Relaxed structures from a DFT study of SiCl3CH3 adsorbed on Cu(111)

They can include metastable forms and reference structures, such as a clean host or a free molecule. Learned potentials proposed many of the starting structures, and made any amorphous part.

A slab (CCl3Cu64H3Si), relaxed in rev-vdW-DF2 with the first 32 atoms held:
72
Lattice="10.2041 0 0 -5.102 8.837 0 0 0 25" pbc="T T F"
Cu 1.276 0.736 6
Cu 3.826 0.736 6
Cu 6.378 0.736 6
Cu 8.929 0.736 6
Cu 0 2.946 6
Cu 2.551 2.946 6
Cu 5.102 2.946 6
Cu 7.653 2.946 6
Cu -1.276 5.155 6
Cu 1.275 5.155 6
Cu 3.826 5.155 6
Cu 6.378 5.155 6
Cu -2.551 7.364 6
Cu 0 7.364 6
Cu 2.551 7.364 6
Cu 5.102 7.364 6
Cu 0 0 8.083
Cu 2.551 0 8.083
Cu 5.102 0 8.083
Cu 7.653 0 8.083
Cu -1.276 2.209 8.083
Cu 1.275 2.209 8.083
Cu 3.826 2.209 8.083
Cu 6.378 2.209 8.083
Cu -2.551 4.418 8.083
Cu 0 4.418 8.083
Cu 2.551 4.418 8.083
Cu 5.102 4.418 8.083
Cu -3.827 6.628 8.083
Cu -1.276 6.628 8.083
Cu 1.276 6.628 8.083
Cu 3.826 6.628 8.083
Cu -0.033 1.493 10.146
Cu 2.515 1.493 10.142
Cu 5.072 1.493 10.15
Cu -1.308 3.7 10.146
Cu 1.242 3.701 10.147
Cu 3.792 3.702 10.147
Cu 6.344 3.702 10.149
Cu -2.586 5.911 10.149
Cu 2.518 5.91 10.147
Cu 5.068 5.911 10.149
Cu -3.861 8.12 10.147
Cu 3.794 8.12 10.147
Cu 7.619 1.492 10.152
Cu -0.034 5.912 10.153
Cu -1.308 8.117 10.15
Cu 1.24 8.121 10.159
Cu 1.236 0.76 12.209
Cu 3.781 0.763 12.191
Cu 6.337 0.763 12.221
Cu 8.895 0.759 12.203
Cu -0.039 2.968 12.211
Cu 2.51 2.969 12.209
Cu 5.059 2.974 12.206
Cu 7.614 2.974 12.204
Cu -1.319 5.174 12.202
Cu 1.238 5.173 12.204
Cu 3.786 5.177 12.212
Cu 6.335 5.179 12.212
Cu -2.597 7.388 12.206
Cu -0.044 7.386 12.222
Cu 2.516 7.384 12.203
Cu 5.062 7.388 12.212
H 3.402 1.112 14.845
Cl -0.144 6.973 15.346
Cl 6.751 0.943 15.355
C 3.581 0.992 15.927
Si 5.117 0.008 16.202
H 2.717 0.478 16.373
H 3.684 1.988 16.38
Cl 0.401 8.591 18.2

A slab (CCl3Cu64H3Si), relaxed in rev-vdW-DF2 with the first 32 atoms held:
72
Lattice="10.2041 0 0 -5.102 8.837 0 0 0 25" pbc="T T F"
Cu 1.276 0.736 6
Cu 3.826 0.736 6
Cu 6.378 0.736 6
Cu 8.929 0.736 6
Cu 0 2.946 6
Cu 2.551 2.946 6
Cu 5.102 2.946 6
Cu 7.653 2.946 6
Cu -1.276 5.155 6
Cu 1.275 5.155 6
Cu 3.826 5.155 6
Cu 6.378 5.155 6
Cu -2.551 7.364 6
Cu 0 7.364 6
Cu 2.551 7.364 6
Cu 5.102 7.364 6
Cu 0 0 8.083
Cu 2.551 0 8.083
Cu 5.102 0 8.083
Cu 7.653 0 8.083
Cu -1.276 2.209 8.083
Cu 1.275 2.209 8.083
Cu 3.826 2.209 8.083
Cu 6.378 2.209 8.083
Cu -2.551 4.418 8.083
Cu 0 4.418 8.083
Cu 2.551 4.418 8.083
Cu 5.102 4.418 8.083
Cu -3.827 6.628 8.083
Cu -1.276 6.628 8.083
Cu 1.276 6.628 8.083
Cu 3.826 6.628 8.083
Cu 5.068 1.494 10.144
Cu -1.31 3.702 10.148
Cu 1.242 3.702 10.148
Cu 3.794 3.701 10.147
Cu 6.343 3.701 10.147
Cu -2.585 5.91 10.147
Cu 2.517 5.91 10.148
Cu 5.068 5.907 10.143
Cu -3.858 8.123 10.149
Cu -1.309 8.12 10.148
Cu 1.241 8.12 10.148
Cu 3.79 8.123 10.15
Cu -0.034 1.49 10.159
Cu 2.516 1.492 10.152
Cu 7.621 1.492 10.152
Cu -0.034 5.91 10.15
Cu 1.238 0.758 12.222
Cu 3.791 0.76 12.202
Cu 6.33 0.76 12.203
Cu 8.884 0.758 12.222
Cu -0.042 2.975 12.204
Cu 2.512 2.974 12.204
Cu 5.061 2.97 12.21
Cu 7.609 2.974 12.205
Cu -1.318 5.179 12.213
Cu 1.234 5.179 12.213
Cu 3.786 5.178 12.209
Cu 6.336 5.178 12.208
Cu -2.589 7.383 12.204
Cu -0.041 7.387 12.212
Cu 2.507 7.384 12.205
Cu 5.062 7.381 12.189
H 5.12 6.754 14.832
Cl 1.639 0.856 15.347
Cl 8.515 0.807 15.353
C 5.118 6.966 15.915
Si 5.091 8.789 16.197
H 4.229 6.5 16.364
H 6.022 6.527 16.361
Cl -0.014 0.403 18.197

A slab (CCl3Cu64H3Si), relaxed in rev-vdW-DF2 with the first 32 atoms held:
72
Lattice="10.2041 0 0 -5.102 8.837 0 0 0 25" pbc="T T F"
Cu 1.276 0.736 6
Cu 3.826 0.736 6
Cu 6.378 0.736 6
Cu 8.929 0.736 6
Cu 0 2.946 6
Cu 2.551 2.946 6
Cu 5.102 2.946 6
Cu 7.653 2.946 6
Cu -1.276 5.155 6
Cu 1.275 5.155 6
Cu 3.826 5.155 6
Cu 6.378 5.155 6
Cu -2.551 7.364 6
Cu 0 7.364 6
Cu 2.551 7.364 6
Cu 5.102 7.364 6
Cu 0 0 8.083
Cu 2.551 0 8.083
Cu 5.102 0 8.083
Cu 7.653 0 8.083
Cu -1.276 2.209 8.083
Cu 1.275 2.209 8.083
Cu 3.826 2.209 8.083
Cu 6.378 2.209 8.083
Cu -2.551 4.418 8.083
Cu 0 4.418 8.083
Cu 2.551 4.418 8.083
Cu 5.102 4.418 8.083
Cu -3.827 6.628 8.083
Cu -1.276 6.628 8.083
Cu 1.276 6.628 8.083
Cu 3.826 6.628 8.083
Cu -0.034 1.492 10.149
Cu 2.517 1.492 10.147
Cu 5.068 1.492 10.15
Cu 7.618 1.492 10.148
Cu 3.793 3.702 10.147
Cu 6.342 3.702 10.148
Cu -2.585 5.911 10.149
Cu 2.517 5.911 10.149
Cu 5.068 5.912 10.145
Cu -3.862 8.12 10.145
Cu -1.31 8.121 10.148
Cu 1.242 8.121 10.148
Cu 3.794 8.12 10.146
Cu -1.31 3.702 10.153
Cu 1.241 3.702 10.153
Cu -0.034 5.911 10.153
Cu 1.236 0.757 12.205
Cu 3.785 0.761 12.212
Cu 6.335 0.761 12.213
Cu 8.885 0.757 12.205
Cu -0.041 2.966 12.211
Cu 2.514 2.967 12.204
Cu 5.06 2.969 12.212
Cu 7.607 2.967 12.204
Cu -1.32 5.181 12.212
Cu 1.237 5.18 12.212
Cu 3.789 5.178 12.205
Cu 6.332 5.178 12.204
Cu -2.594 7.392 12.205
Cu -0.042 7.393 12.205
Cu 2.511 7.391 12.205
Cu 5.061 7.388 12.21
Cl -0.04 2.509 15.476
Cl -1.723 5.388 15.474
Cl 1.612 5.406 15.476
Si -0.051 4.434 16.197
C -0.052 4.434 18.046
H -0.944 3.913 18.42
H 0.845 3.923 18.421
H -0.058 5.467 18.42

A slab (CCl3Cu64H3Si), relaxed in rev-vdW-DF2 with the first 32 atoms held:
72
Lattice="10.2041 0 0 -5.102 8.837 0 0 0 25" pbc="T T F"
Cu 1.276 0.736 6
Cu 3.826 0.736 6
Cu 6.378 0.736 6
Cu 8.929 0.736 6
Cu 0 2.946 6
Cu 2.551 2.946 6
Cu 5.102 2.946 6
Cu 7.653 2.946 6
Cu -1.276 5.155 6
Cu 1.275 5.155 6
Cu 3.826 5.155 6
Cu 6.378 5.155 6
Cu -2.551 7.364 6
Cu 0 7.364 6
Cu 2.551 7.364 6
Cu 5.102 7.364 6
Cu 0 0 8.083
Cu 2.551 0 8.083
Cu 5.102 0 8.083
Cu 7.653 0 8.083
Cu -1.276 2.209 8.083
Cu 1.275 2.209 8.083
Cu 3.826 2.209 8.083
Cu 6.378 2.209 8.083
Cu -2.551 4.418 8.083
Cu 0 4.418 8.083
Cu 2.551 4.418 8.083
Cu 5.102 4.418 8.083
Cu -3.827 6.628 8.083
Cu -1.276 6.628 8.083
Cu 1.276 6.628 8.083
Cu 3.826 6.628 8.083
Cu 2.513 1.493 10.15
Cu 5.07 1.494 10.143
Cu 7.618 1.493 10.146
Cu -1.311 3.701 10.144
Cu 1.241 3.703 10.148
Cu 3.793 3.702 10.148
Cu 6.344 3.701 10.147
Cu -0.034 5.91 10.148
Cu 5.067 5.91 10.148
Cu -1.311 8.117 10.149
Cu 1.242 8.121 10.147
Cu 3.792 8.12 10.148
Cu -0.033 1.491 10.152
Cu -2.586 5.912 10.152
Cu 2.517 5.911 10.15
Cu -3.859 8.121 10.159
Cu 1.233 0.764 12.222
Cu 3.79 0.763 12.19
Cu 6.335 0.761 12.209
Cu 8.88 0.76 12.203
Cu -0.044 2.975 12.203
Cu 2.511 2.974 12.205
Cu 5.061 2.969 12.209
Cu 7.611 2.969 12.21
Cu -1.314 5.174 12.202
Cu 1.235 5.179 12.212
Cu 3.784 5.178 12.213
Cu 6.333 5.174 12.204
Cu -2.589 7.386 12.222
Cu -0.037 7.388 12.205
Cu 2.508 7.388 12.213
Cu 5.054 7.385 12.203
H 4.242 1.099 14.838
Cl 0.889 1.005 15.349
Cl -2.483 6.997 15.349
C 4.06 0.987 15.92
Si 2.502 0.038 16.198
H 4.913 0.457 16.368
H 3.979 1.988 16.369
Cl -2.99 8.637 18.198

A slab (CCl3Cu64H3Si), relaxed in rev-vdW-DF2 with the first 32 atoms held:
72
Lattice="10.2041 0 0 -5.102 8.837 0 0 0 25" pbc="T T F"
Cu 1.276 0.736 6
Cu 3.826 0.736 6
Cu 6.378 0.736 6
Cu 8.929 0.736 6
Cu 0 2.946 6
Cu 2.551 2.946 6
Cu 5.102 2.946 6
Cu 7.653 2.946 6
Cu -1.276 5.155 6
Cu 1.275 5.155 6
Cu 3.826 5.155 6
Cu 6.378 5.155 6
Cu -2.551 7.364 6
Cu 0 7.364 6
Cu 2.551 7.364 6
Cu 5.102 7.364 6
Cu 0 0 8.083
Cu 2.551 0 8.083
Cu 5.102 0 8.083
Cu 7.653 0 8.083
Cu -1.276 2.209 8.083
Cu 1.275 2.209 8.083
Cu 3.826 2.209 8.083
Cu 6.378 2.209 8.083
Cu -2.551 4.418 8.083
Cu 0 4.418 8.083
Cu 2.551 4.418 8.083
Cu 5.102 4.418 8.083
Cu -3.827 6.628 8.083
Cu -1.276 6.628 8.083
Cu 1.276 6.628 8.083
Cu 3.826 6.628 8.083
Cu -0.034 1.493 10.148
Cu 2.518 1.492 10.147
Cu 5.068 1.492 10.147
Cu 7.619 1.493 10.148
Cu 1.242 3.7 10.148
Cu 3.793 3.698 10.143
Cu 6.344 3.7 10.147
Cu -2.584 5.91 10.148
Cu -0.034 5.91 10.148
Cu 2.515 5.913 10.15
Cu 5.07 5.914 10.149
Cu -1.309 8.122 10.144
Cu -1.309 3.701 10.15
Cu -3.861 8.12 10.151
Cu 1.244 8.12 10.152
Cu 3.793 8.118 10.159
Cu 1.238 0.765 12.203
Cu 3.786 0.761 12.21
Cu 6.334 0.765 12.205
Cu 8.887 0.766 12.204
Cu -0.041 2.97 12.213
Cu 2.511 2.969 12.209
Cu 5.061 2.969 12.208
Cu 7.611 2.97 12.213
Cu -1.317 5.178 12.212
Cu 1.232 5.175 12.205
Cu 3.787 5.172 12.189
Cu 6.34 5.174 12.204
Cu -2.586 7.388 12.202
Cu -0.046 7.388 12.203
Cu 2.507 7.386 12.223
Cu 5.066 7.386 12.221
H 3.962 4.558 14.834
Cl 5.488 7.547 15.342
Cl 2.162 7.392 15.358
C 3.956 4.771 15.916
Si 3.87 6.593 16.197
H 3.084 4.276 16.369
H 4.875 4.363 16.361
Cl 3.859 7.045 18.197
